Relaxed structures from a DFT study of Cl on O's site in amorphous InGaZnO4 (cooled at 270 K/ps)

They can include metastable forms and reference structures, such as a clean host or a free molecule. Learned potentials proposed many of the starting structures, and made any amorphous part.

A periodic cell (24 Ga, 24 In, 96 O and 24 Zn atoms), relaxed in r2SCAN:
168
Lattice="13.0094 0 0 0 13.0094 0 0 0 13.0094" pbc="T T T"
Ga 3.8 1.086 0.058
O 7.197 2.473 0.093
O 8.931 7.79 0.235
O 6.817 10.072 0.227
Ga 8.248 11.401 0.343
In 0.959 11.935 0.32
O 3.077 2.78 0.365
O 3.415 5.891 0.606
O 11.85 3.518 0.698
O 12.964 10.096 0.722
In 5.464 5.9 0.803
Zn 4.909 9.508 0.807
O 12.022 12.64 0.875
Zn 10.695 7.254 1.042
O 7.566 5.344 1.114
O 8.596 0.032 1.187
In 11.006 10.727 1.557
In 7.819 8.73 1.765
O 4.175 0.887 1.851
O 0.794 6.836 1.852
O 5.951 7.771 1.887
O 8.892 10.46 1.925
Zn 0.378 8.74 1.99
In 7.377 3.352 2.142
Ga 10.926 4.101 2.087
O 5.333 4.211 2.175
O 10.257 5.789 2.232
In 3.599 3.081 2.322
Zn 2.558 6.044 2.331
O 11.268 8.677 2.266
O 1.57 12.145 2.407
O 4.252 9.764 2.478
O 1.013 1.781 2.632
O 9.556 2.978 2.676
In 12.551 0.304 2.813
Zn 8.532 5.992 2.937
Zn 8.001 0.187 3.01
Zn 2.577 0.666 3.062
O 6.427 12.054 3.244
O 2.151 4.317 3.281
O 6.923 1.829 3.393
O 11.348 11.742 3.355
O 12.2 4.388 3.527
Zn 12.992 6.242 3.487
Ga 4.849 8.284 3.473
O 1.312 9.493 3.455
In 2.873 10.85 3.527
O 4.068 6.579 3.611
Ga 0.608 3.203 3.706
O 8.749 7.871 3.737
Zn 5.463 5.112 3.934
O 7.382 4.904 3.962
Ga 10.604 8.386 3.993
In 5.366 0.633 4.093
O 3.677 1.98 4.171
Zn 6.852 10.591 4.246
Ga 10.066 2.065 4.27
O 9.332 0.416 4.395
O 11.878 1.586 4.359
O 11.606 6.99 4.609
O 6.332 8.758 4.605
Ga 10.177 11.745 4.826
O 3.797 12.194 4.764
O 3.639 8.985 4.911
O 1.304 6.884 4.984
Ga 1.811 8.642 4.967
Zn 10.846 5.193 5.063
O 10.801 9.822 5.068
O 8.449 11.079 5.228
Zn 3.113 6.084 5.421
O 0.982 2.774 5.468
O 9.905 3.466 5.497
O 4.571 4.578 5.543
Ga 7.943 7.644 5.542
Zn 8.153 4.385 5.711
In 3.052 3.139 5.77
O 9.13 6.179 5.986
Zn 12.68 0.945 6.1
O 5.719 0.621 6.233
O 1.036 9.561 6.328
Zn 12.895 7.116 6.39
O 11.213 12.129 6.425
In 5.005 8.682 6.559
O 1.185 12.912 6.596
O 2.145 4.898 6.737
O 11.952 5.37 6.748
O 6.529 7.06 6.665
In 12.052 10.16 6.692
In 4.551 11.956 6.764
O 6.123 10.506 6.944
Ga 8.004 10.57 6.899
O 6.936 3.634 6.988
O 8.431 8.775 6.997
In 0.315 3.899 7.134
O 3.94 6.949 7.086
In 5.615 5.238 7.297
O 11.575 8.162 7.431
In 7.052 1.624 7.52
Zn 10.158 2.955 7.484
O 3.575 10.099 7.525
O 12.064 2.259 7.63
O 9.085 1.392 7.655
O 2.785 2.256 7.693
In 10.355 6.354 7.807
Zn 10.128 12.829 7.932
Ga 2.117 0.523 7.974
Ga 1.815 9.504 8.109
O 1.143 7.701 8.272
O 8.746 11.479 8.286
O 9.547 4.496 8.475
In 2.551 6.217 8.477
O 0.143 10.424 8.595
O 3.706 12.764 8.631
In 7.578 7.882 8.726
O 4.211 4.688 8.869
O 6.469 0.461 9.148
Ga 2.872 3.414 9.09
O 1.211 4.438 9.064
O 6.913 5.806 9.138
Zn 12.442 8.137 9.2
Zn 4.371 10.034 9.35
O 9.453 7.328 9.445
O 0.993 0.474 9.456
Zn 12.167 1.682 9.529
O 5.637 8.308 9.498
Ga 12.983 11.913 9.625
O 11.305 12.81 9.606
O 11.929 6.172 9.697
Ga 8.265 4.574 9.766
O 2.594 9.487 9.875
In 7.53 11.787 9.91
Ga 4.918 0.056 10.047
O 7.248 3.133 10.21
Ga 12.941 4.783 10.398
In 5.28 6.055 10.418
O 7.995 9.659 10.358
O 5.461 11.259 10.375
O 11.762 3.383 10.498
O 3.253 6.572 10.545
O 2.716 2.76 10.739
O 11.377 8.724 10.767
Ga 10.599 6.736 10.898
Zn 9.74 9.592 11.092
Zn 1.543 1.315 11.237
O 9.11 5.434 11.291
Ga 2.789 8.263 11.254
In 6.26 9.108 11.406
O 12.967 11.399 11.4
O 4.998 1.228 11.562
Ga 6.122 2.848 11.598
O 12.698 1.258 11.722
O 7.889 12.548 11.794
O 5.137 4.438 11.874
O 0.953 4.998 11.887
Zn 12.823 9.436 11.863
In 11.177 12.702 11.875
O 6.463 6.933 12.03
O 10.048 1.495 12.063
In 2.925 4.434 12.133
O 1.201 8.132 12.092
O 4.287 8.933 12.148
Ga 11.54 2.65 12.202
O 2.472 13 12.384
O 11.504 6.577 12.502
O 10.033 10.962 12.507
Ga 8.147 6.243 12.604
Ga 8.381 1.117 12.727
Zn 0.417 6.529 12.906
